Relaxed structures: GaSb/In0.5625Al0.4375As0.9375Sb0.0625 on GaSb(001)

Each layer is strained to the substrate's lattice, and an alloy is one quasirandom cell.

Bulk In0.5625Al0.4375As0.9375Sb0.0625, strained in its (001) plane (7 Al, 15 As, 9 In and 1 Sb atoms), relaxed in r2SCAN+rVV10:
32
Lattice="8.6394 0 0 0 8.6394 0 0 0 11.4419" pbc="T T T"
Al 4.279 4.347 0.693
In 0.055 4.354 0.698
In 0.034 8.602 0.66
Al 4.286 8.605 0.667
As 6.379 0.001 2
As 6.373 4.318 2.035
As 2.283 4.433 2.144
As 2.263 8.529 2.111
In 6.419 2.141 3.548
In 2.208 2.16 3.517
Al 2.205 6.485 3.524
In 6.42 6.499 3.542
As 0.117 6.468 4.859
As 0.011 2.181 4.97
As 4.182 6.568 5.008
As 4.292 2.08 5.12
In 0.136 8.613 6.408
Al 4.18 8.614 6.42
In 0.05 4.359 6.476
In 4.276 4.358 6.493
As 6.477 4.425 7.943
Sb 6.391 8.536 7.859
As 2.268 -0.001 7.997
As 2.17 4.316 8.073
Al 2.208 2.152 9.347
Al 2.207 6.482 9.33
In 6.43 2.226 9.393
Al 6.44 6.396 9.396
As 0.017 6.468 10.558
As 0.119 2.165 10.671
As 4.306 6.458 10.749
As 4.193 2.17 10.86

A superlattice of the two layers (10 Al, 23 As, 24 Ga, 14 In and 25 Sb atoms), relaxed in r2SCAN:
96
Lattice="8.6394 0 0 0 8.6394 0 0 0 35.5138" pbc="T T T"
Ga 0.017 4.332 0.718
Ga 0.015 8.621 0.73
Ga 4.307 4.333 0.789
Ga 4.309 8.62 0.784
Sb 2.144 4.317 2.294
Sb 6.498 4.337 2.26
Sb 2.148 8.638 2.295
Sb 6.494 8.618 2.265
Ga 2.15 2.158 3.812
Ga 6.488 2.159 3.77
Ga 2.15 6.477 3.811
Ga 6.49 6.476 3.807
Sb 4.329 2.16 5.316
Sb 8.629 2.159 5.33
Sb 4.321 6.477 5.327
Sb 8.638 6.478 5.341
Ga 4.322 0.001 6.851
Ga 8.636 0.002 6.856
Ga 4.322 4.317 6.854
Ga 8.636 4.317 6.858
Sb 2.157 0.001 8.379
Sb 6.481 -0.001 8.384
Sb 2.157 4.318 8.381
Sb 6.481 4.32 8.387
Ga 2.151 2.159 9.908
Ga 6.485 2.159 9.911
Ga 2.152 6.481 9.911
Ga 6.484 6.481 9.914
Sb 4.317 2.158 11.418
Sb 4.319 6.483 11.426
Sb 8.638 2.16 11.45
Sb 8.637 6.481 11.457
Ga 4.318 0.005 12.946
Ga 4.319 4.317 12.937
Ga 8.638 0.005 12.992
Ga 8.636 4.317 12.99
Sb 2.181 0.007 14.495
Sb 6.455 0.015 14.498
Sb 2.184 4.319 14.485
Sb 6.451 4.311 14.493
Ga 2.199 2.169 16.025
Ga 2.202 6.478 16.011
Ga 6.43 6.482 16.002
Ga 6.43 2.166 16.052
Sb 8.631 6.472 17.436
Sb 0.008 2.176 17.482
Sb 4.299 2.165 17.646
Sb 4.321 6.483 17.602
In 0.008 4.346 19.212
Al 4.314 4.344 19.192
In 0.021 8.623 19.171
Al 4.301 8.624 19.19
As 6.382 0.004 20.542
As 6.363 4.323 20.592
As 2.278 4.427 20.615
As 2.258 8.548 20.616
In 2.208 2.173 22.038
Al 2.205 6.484 22.016
In 6.416 2.14 22.093
In 6.421 6.507 22.087
As 0.13 6.468 23.376
As 0.016 2.185 23.497
As 4.168 6.569 23.523
As 4.284 2.084 23.65
In 0.14 8.612 24.93
Al 4.172 8.613 24.939
In 0.054 4.364 25.001
In 4.272 4.364 25.02
Sb 6.387 8.532 26.375
As 6.477 4.426 26.467
As 2.27 8.638 26.518
As 2.17 4.316 26.6
Al 2.209 6.484 27.847
Al 2.21 2.147 27.867
In 6.427 2.221 27.916
Al 6.437 6.396 27.919
As 0.022 6.475 29.067
As 0.126 2.155 29.186
As 4.3 6.457 29.271
As 4.187 2.167 29.387
In 0.073 4.355 30.633
In 0.043 8.596 30.628
Al 4.285 8.599 30.636
Al 4.267 4.348 30.66
As 6.392 4.318 31.944
As 6.381 8.634 31.955
As 2.269 4.433 32.127
As 2.268 8.515 32.094
In 2.199 2.147 33.492
In 6.441 2.159 33.464
Al 2.201 6.482 33.527
In 6.443 6.473 33.471
As 8.634 2.153 34.949
As 0.088 6.481 34.875
As 4.327 2.157 35.037
As 4.235 6.476 34.962
